Relaxed point defects in CuCd2GaS4 (I-42m)

Each is one defect in a periodic cell, named by the atoms that it adds and removes. Nearby atoms may have rearranged, and its site needn't be the most stable one. Unless it was free, the lattice is the bulk crystal's, which may come from another functional.

One Cu vacancy (Cd16Cu7Ga8S32, net moment 0.7 μB), relaxed in r2SCAN:
63
Lattice="-11.1123 0 0 0 -11.1123 0 16.6685 16.6685 11.2963" pbc="T T T"
Ga -8.32 -8.32 0.038
Cu -5.556 -5.556 0
Cu 0 -5.556 0
Ga -2.792 -2.792 0.038
Cu -5.556 0 0
S -6.933 -6.933 1.249
S -1.42 -6.948 1.231
S -4.179 -4.179 1.249
S 1.42 -4.164 1.231
S -6.948 -1.42 1.231
S -1.43 -1.43 1.198
S -4.164 1.42 1.231
S 1.43 1.43 1.198
Cd -2.776 -5.559 2.839
Cd 2.776 -5.553 2.839
Cd -5.559 -2.776 2.839
Cd -0.031 -2.758 2.771
Cd -2.758 -0.031 2.771
Cd 2.758 0.031 2.771
Cd -5.553 2.776 2.839
Cd 0.031 2.758 2.771
S -1.367 -4.175 4.415
S 4.184 -4.184 4.439
S -4.175 -1.367 4.415
S 1.379 -1.379 4.383
S -1.379 1.379 4.383
S 4.175 1.367 4.415
S -4.184 4.184 4.439
S 1.367 4.175 4.415
Cu 2.772 -2.772 5.646
Ga 0 0 5.608
Ga 5.556 0 5.648
Cu -2.772 2.772 5.646
Cu 2.784 2.784 5.65
Ga 0 5.556 5.648
Cu 8.328 8.328 5.65
Ga 5.556 5.556 5.688
S 1.372 1.372 6.857
S 6.923 1.381 6.881
S 4.177 4.177 6.913
S 9.731 4.189 6.881
S 1.381 6.923 6.881
S 6.935 6.935 6.913
S 4.189 9.731 6.881
S 9.74 9.74 6.857
Cd 5.587 2.798 8.525
Cd 11.115 2.78 8.457
Cd 8.314 5.526 8.525
Cd 2.798 5.587 8.525
Cd 5.526 8.314 8.525
Cd 11.11 8.333 8.457
Cd 2.78 11.115 8.457
Cd 8.333 11.11 8.457
S 12.489 9.735 10.047
S 9.735 12.489 10.047
S 6.987 4.126 10.098
S 12.504 4.136 10.065
S 4.126 6.987 10.098
S 9.721 6.976 10.065
S 6.976 9.721 10.065
S 4.136 12.504 10.065
Ga 13.876 8.349 11.259
Ga 8.349 13.876 11.259
